Relaxed surfaces of MgBe4Se5 (I-4)

Miller indices refer to the conventional cell with roughly a = 8.3 Å, c = 5.3 Å. A slab's termination, or an adsorbate's site, needn't be the most stable one. Unless it was free, the lattice is the bulk crystal's, which may come from another functional.

A (120) slab (24 Be, 6 Mg and 30 Se atoms), relaxed in r2SCAN+rVV10:
60
Lattice="5.3283 0 0 0 18.7015 0 0 0 23.9976" pbc="T T F"
Se 3.663 0.109 7.003
Se 4.144 10.947 7.136
Se 4.188 15.232 7.182
Se 3.991 3.752 7.349
Se 3.947 7.413 7.332
Mg 2.966 13.095 7.57
Be 2.944 16.904 7.712
Be 2.894 1.957 7.793
Be 2.94 5.578 7.844
Be 2.976 9.265 7.804
Mg 5.205 0.016 9.019
Se 1.158 5.632 9.07
Be 5.287 7.515 9.112
Be 5.224 11.151 9.071
Be 5.248 14.987 9.13
Be 5.27 3.756 9.182
Se 1.288 9.331 9.198
Se 1.093 13.074 9.241
Se 1.389 16.699 9.216
Se 1.362 2.036 9.301
Se 3.778 11.247 10.832
Be 2.628 9.334 11.038
Be 2.563 13.146 10.988
Se 3.928 14.969 10.999
Se 4.078 3.587 11.116
Se 4.117 7.645 11.056
Be 2.582 16.805 11.114
Be 2.607 1.878 11.186
Mg 2.604 5.627 11.154
Se 3.802 18.69 11.176
Mg 5.268 11.205 12.843
Be 5.271 14.954 12.811
Se 1.138 16.843 12.822
Be 5.246 0.026 12.883
Se 1.453 9.186 12.942
Se 1.414 13.245 12.882
Se 1.264 1.862 12.999
Be 5.227 3.685 13.009
Be 5.292 7.498 12.96
Se 1.113 5.584 13.165
Se 4.026 14.796 14.697
Se 4.054 0.132 14.781
Se 3.757 3.757 14.757
Se 3.952 7.501 14.799
Be 2.606 13.075 14.815
Be 2.584 1.844 14.867
Be 2.56 5.68 14.926
Be 2.623 9.317 14.886
Se 3.822 11.199 14.927
Mg 2.541 16.816 14.979
Be 0.312 7.566 16.194
Be 0.275 11.253 16.154
Be 0.23 14.874 16.204
Be 0.28 18.629 16.286
Mg 0.302 3.737 16.428
Se 1.327 13.08 16.649
Se 1.283 9.418 16.665
Se 1.524 1.6 16.815
Se 1.48 5.885 16.862
Se 0.999 16.722 16.995

A (312) slab (24 Be, 6 Mg and 30 Se atoms), relaxed in r2SCAN+rVV10 with the first 20 atoms held:
60
Lattice="6.4863 0 0 2.1093 15.3069 0 0 0 24.0873" pbc="T T F"
Se 5.48 3.881 10.914
Be 1.083 3.12 11.107
Be 5.419 6.114 11.136
Se 3.243 6.676 11.095
Mg 3.204 9.195 11.114
Se 7.315 10.036 11.15
Be 7.485 12.26 11.073
Se 5.352 13.022 11.114
Be 5.313 15.287 11.14
Se 1.153 0.881 11.297
Se 2.197 13.077 12.791
Be 2.093 6.149 12.95
Be 0.027 0.003 13.013
Se 4.337 0.565 12.972
Mg 4.298 3.084 12.991
Se 1.923 3.924 13.027
Se 6.447 6.91 12.991
Be 6.407 9.175 13.017
Be 4.287 12.315 12.984
Se 4.357 10.076 13.173
Se 1.306 0.826 7.013
Se 5.405 3.474 7.212
Se 2.904 6.942 7.282
Se 7.444 9.935 7.328
Se 5.376 13.037 7.376
Mg 5.147 5.913 7.625
Be 0.903 2.807 7.754
Be 2.85 9.031 7.787
Be 5.148 15.153 7.802
Be 7.227 12.011 7.857
Se 4.36 9.994 9.011
Mg 0.091 0.053 9.108
Be 4.324 3.07 9.124
Se 2.177 3.844 9.215
Be 2.126 6.133 9.208
Be 6.457 9.224 9.203
Be 4.339 12.235 9.191
Se 2.165 12.842 9.237
Se 4.188 0.835 9.332
Se 6.539 6.991 9.407
Se 3.284 6.976 14.691
Se 1.084 0.802 14.832
Be 3.224 0.03 14.876
Be 5.378 6.22 14.926
Be 3.237 9.221 14.932
Se 7.538 9.796 14.865
Se 5.18 13.122 14.856
Be 1.058 3.064 14.965
Mg 7.568 12.32 14.978
Se 5.472 3.937 15.097
Be 4.08 2.8 16.309
Be 6.046 9.049 16.272
Be 3.956 12.151 16.344
Be 8.392 15.162 16.3
Mg 1.854 5.97 16.489
Se 4.331 0.699 16.701
Se 4.187 10.033 16.799
Se 2.146 3.528 16.851
Se 6.102 7.005 16.884
Se 2.223 13.178 17.082

A (130) slab (32 Be, 8 Mg and 40 Se atoms), relaxed in r2SCAN+rVV10 with the first 26 atoms held:
80
Lattice="10.6565 0 0 2.6641 13.2239 0 0 0 24.8992" pbc="T T F"
Be 2.65 12.745 10.855
Be 7.979 12.745 10.855
Se 1.332 1.322 11.127
Se 6.66 1.322 11.127
Be 5.315 3.124 11.399
Be 10.643 3.124 11.399
Se 1.177 4.985 11.815
Se 6.505 4.985 11.815
Be 5.342 6.884 11.97
Be 10.67 6.884 11.97
Se 6.815 8.568 12.145
Se 12.144 8.568 12.145
Mg 5.328 10.579 12.45
Mg 10.657 10.579 12.45
Se 6.815 12.59 12.754
Se 12.144 12.59 12.754
Be 2.678 1.051 12.929
Be 8.006 1.051 12.929
Se 3.841 2.95 13.084
Se 9.169 2.95 13.084
Be 2.65 4.81 13.5
Be 7.979 4.81 13.5
Se 3.996 6.612 13.772
Se 9.324 6.612 13.772
Be 2.65 8.414 14.044
Be 7.979 8.414 14.044
Se 1.454 2.058 7.339
Mg 9.643 1.524 7.426
Se 7.028 1.888 7.366
Se 6.475 5.637 7.633
Se 1.203 5.725 7.696
Be 5.854 3.598 8.038
Be 11.154 3.78 8.161
Se 6.698 9.24 8.437
Se 12.03 9.269 8.436
Be 5.644 7.37 8.627
Be 10.986 7.408 8.678
Se 6.638 12.895 9.038
Se 11.885 12.872 9.122
Be 2.642 1.43 9.236
Be 10.902 10.935 9.169
Be 5.659 11.007 9.185
Be 7.829 1.412 9.325
Se 4.188 3.201 9.442
Se 9.467 3.3 9.533
Mg 2.689 5.233 9.714
Mg 7.912 5.301 9.683
Se 4.101 7.28 10.13
Se 9.419 7.277 10.141
Be 2.672 9.01 10.258
Be 7.969 8.988 10.253
Se 3.853 10.893 10.413
Se 9.165 10.875 10.43
Se 3.846 10.264 14.486
Se 9.175 10.284 14.472
Be 2.665 12.152 14.644
Be 7.976 12.167 14.644
Se 1.426 0.65 14.765
Se 6.765 0.662 14.763
Mg 10.583 2.633 15.212
Mg 5.347 2.702 15.189
Se 1.476 4.637 15.367
Se 6.853 4.728 15.454
Be 10.485 6.544 15.58
Be 5.307 6.492 15.659
Be 5.654 10.123 15.703
Be 10.909 10.254 15.741
Se 11.885 8.304 15.784
Se 6.639 8.246 15.858
Be 3.001 0.502 16.22
Be 8.3 0.591 16.272
Se 6.704 11.87 16.449
Se 12.025 11.939 16.476
Be 3.157 4.144 16.739
Be 8.522 4.348 16.86
Se 3.863 2.199 17.202
Se 9.144 2.309 17.268
Se 9.692 6.057 17.537
Mg 1.656 6.412 17.466
Se 4.12 5.867 17.557
